Relaxed structures from a DFT study of CH adsorbed on Ni/Si-terminated NiSi(111) precovered with 10.4 Si per nm²

They can include metastable forms and reference structures, such as a clean host or a free molecule. Learned potentials proposed many of the starting structures, and made any amorphous part.

A slab (CHNi42Si60), relaxed in rev-vdW-DF2 with the first 51 atoms held:
104
Lattice="12.2077 0 0 -3.6401 9.4845 0 0 0 25" pbc="T T F"
Si 10.925 0.632 6
Si 5.643 3.794 6
Si 0.36 6.955 6
Ni 10.224 2.833 6.214
Ni 4.942 5.995 6.214
Ni -0.341 9.156 6.214
Si 5.426 0.475 6.349
Si 0.144 3.637 6.349
Si 7.069 6.798 6.349
Si 1.746 1.488 6.425
Si 8.671 4.65 6.425
Si 3.389 7.811 6.425
Ni 3.874 2.291 6.56
Ni -1.409 5.453 6.56
Ni 5.516 8.614 6.56
Si 8.455 1.331 6.774
Si 3.172 4.492 6.774
Si -2.11 7.654 6.774
Ni 6.365 2.25 7.511
Ni 1.083 5.412 7.511
Ni 8.008 8.573 7.511
Ni -0.119 1.743 7.78
Ni 6.806 4.905 7.78
Ni 1.523 8.066 7.78
Si 9.998 2.662 8.517
Si 4.716 5.824 8.517
Si -0.567 8.985 8.517
Ni 2.372 1.702 8.731
Ni 9.297 4.863 8.731
Ni 4.015 8.025 8.731
Si 6.102 0.357 8.942
Si 4.499 2.505 8.866
Si 0.82 3.518 8.942
Si -0.783 5.667 8.866
Si 7.745 6.68 8.942
Si 6.142 8.828 8.866
Ni 8.229 1.16 9.077
Ni 2.947 4.321 9.077
Ni -2.336 7.483 9.077
Si 0.603 0.2 9.291
Si 7.528 3.361 9.291
Si 2.246 6.522 9.291
Ni 10.721 1.119 10.028
Ni 5.438 4.28 10.028
Ni 0.156 7.441 10.028
Ni 4.236 0.612 10.296
Ni -1.046 3.773 10.296
Ni 5.879 6.934 10.296
Si 2.147 1.531 11.033
Si 9.072 4.692 11.033
Si 3.789 7.854 11.033
Ni 8.354 6.894 11.248
Ni 6.7 0.576 11.268
Ni 1.404 3.732 11.282
Si 8.845 1.359 11.353
Si 3.562 4.488 11.415
Si -1.708 7.66 11.4
Si 5.186 2.385 11.484
Si -0.137 5.543 11.483
Si 6.835 8.698 11.466
Ni 7.31 3.182 11.638
Ni 2.005 6.303 11.599
Ni -3.256 9.477 11.561
Si -0.342 2.235 11.788
Si 6.597 5.4 11.794
Si 1.333 8.539 11.767
Ni 9.731 3.133 12.557
Ni 4.475 6.281 12.554
Ni -0.786 9.398 12.559
Ni 4.976 8.924 12.75
Ni 3.318 2.57 12.836
Ni -2.005 5.845 12.82
Si 6.625 0.186 13.64
Si 8.173 6.632 13.608
Si 0.97 0.537 13.713
Si 1.306 3.362 13.678
Ni 0.386 5.617 13.824
Si 9.412 1.208 13.909
Ni 5.815 2.469 13.859
Si 2.569 6.513 13.892
Ni 7.409 8.902 13.886
Ni -0.666 2.04 14.039
Si 4.297 4.268 14.022
Ni 6.354 5.203 14.035
Ni 1.096 8.227 13.992
Si 7.92 3.49 14.058
Si -1.035 7.473 14.189
Si 4.045 0.958 14.343
Si -1.44 4.251 14.358
Si 5.454 7.395 14.382
Si 8.471 7.926 15.714
Si 2.219 0.498 15.752
Si 6.421 1.408 15.816
Si 1.007 4.595 15.836
Si 2.42 8.571 15.817
Si 3.279 5.317 15.858
C -1.837 8.116 15.87
Si 10.931 0.643 16.011
Si 0.588 2.234 16.009
Si 7.47 5.744 15.965
Si 9.191 4.082 16.102
Si 8.763 1.763 16.159
Si 4.383 7.33 16.57
H -1.415 7.558 16.725

A slab (CHNi42Si60), relaxed in rev-vdW-DF2 with the first 51 atoms held:
104
Lattice="12.2077 0 0 -3.6401 9.4845 0 0 0 25" pbc="T T F"
Si 10.925 0.632 6
Si 5.643 3.794 6
Si 0.36 6.955 6
Ni 10.224 2.833 6.214
Ni 4.942 5.995 6.214
Ni -0.341 9.156 6.214
Si 5.426 0.475 6.349
Si 0.144 3.637 6.349
Si 7.069 6.798 6.349
Si 1.746 1.488 6.425
Si 8.671 4.65 6.425
Si 3.389 7.811 6.425
Ni 3.874 2.291 6.56
Ni -1.409 5.453 6.56
Ni 5.516 8.614 6.56
Si 8.455 1.331 6.774
Si 3.172 4.492 6.774
Si -2.11 7.654 6.774
Ni 6.365 2.25 7.511
Ni 1.083 5.412 7.511
Ni 8.008 8.573 7.511
Ni -0.119 1.743 7.78
Ni 6.806 4.905 7.78
Ni 1.523 8.066 7.78
Si 9.998 2.662 8.517
Si 4.716 5.824 8.517
Si -0.567 8.985 8.517
Ni 2.372 1.702 8.731
Ni 9.297 4.863 8.731
Ni 4.015 8.025 8.731
Si 6.102 0.357 8.942
Si 4.499 2.505 8.866
Si 0.82 3.518 8.942
Si -0.783 5.667 8.866
Si 7.745 6.68 8.942
Si 6.142 8.828 8.866
Ni 8.229 1.16 9.077
Ni 2.947 4.321 9.077
Ni -2.336 7.483 9.077
Si 0.603 0.2 9.291
Si 7.528 3.361 9.291
Si 2.246 6.522 9.291
Ni 10.721 1.119 10.028
Ni 5.438 4.28 10.028
Ni 0.156 7.441 10.028
Ni 4.236 0.612 10.296
Ni -1.046 3.773 10.296
Ni 5.879 6.934 10.296
Si 2.147 1.531 11.033
Si 9.072 4.692 11.033
Si 3.789 7.854 11.033
Ni 8.354 6.894 11.236
Ni 6.673 0.564 11.258
Si 8.821 1.312 11.337
Ni 1.431 3.742 11.314
Si -0.097 5.553 11.405
Si -1.707 7.715 11.368
Si 5.138 2.38 11.518
Si 3.585 4.522 11.451
Si 6.842 8.698 11.507
Ni 0.388 0.015 11.603
Ni 7.282 3.162 11.595
Ni 2.018 6.316 11.591
Si -0.31 2.234 11.758
Si 1.318 8.549 11.815
Si 6.591 5.391 11.876
Ni 9.708 3.091 12.488
Ni -0.768 9.449 12.549
Ni 4.506 6.318 12.607
Ni -1.986 5.825 12.653
Ni 4.951 8.91 12.787
Ni 3.283 2.646 12.894
Si 8.214 6.663 13.565
Si 6.604 0.294 13.651
Ni 0.389 5.701 13.733
Si 1.263 3.385 13.8
Si 1.091 0.474 13.885
Si 9.465 1.184 13.855
Ni 5.71 2.511 13.868
Si 7.847 3.373 13.934
Si 2.554 6.635 13.867
Ni 7.472 8.873 13.936
Ni -0.617 1.991 13.964
Si -1.085 7.511 14.017
Si -1.393 4.222 14.107
Si 4.318 4.367 14.101
Ni 1.052 8.363 14.084
Ni 6.504 5.223 14.216
Si 3.756 1.018 14.515
Si 5.537 7.43 14.47
Si -2.972 8.048 15.491
Si 6.409 1.568 15.829
Si 0.966 4.834 15.756
Si 10.73 0.609 15.93
Si 3.241 5.479 15.899
Si 8.176 5.802 15.931
Si 2.468 8.71 15.854
Si 8.762 2.129 16.011
Si 0.272 2.287 16.087
Si 2.011 0.626 16.245
Si 10.047 4.162 16.298
Si 4.391 7.451 16.648
C -0.316 3.933 16.918
H -0.079 4.011 17.989
